Relaxed crystal structures

NiB (Cmcm), relaxed in revTPSS:
{"group": "Cmcm", "cell": {"a": 2.884, "b": 7.326, "c": 2.96}, "sites": [["Ni", "4c", 0, 0.1472, 0.25], ["B", "4c", 0, 0.4317, 0.25]]}

Ni2BeB3 (Cmcm), relaxed in r2SCAN:
{"group": "Cmcm", "cell": {"a": 8.512, "b": 7.369, "c": 2.957}, "sites": [["Be", "4c", 0, 0.1391, 0.25], ["Ni", "8g", 0.348, 0.1597, 0.25], ["B", "4c", 0, 0.4313, 0.25], ["B", "8g", 0.3303, 0.4454, 0.25]]}
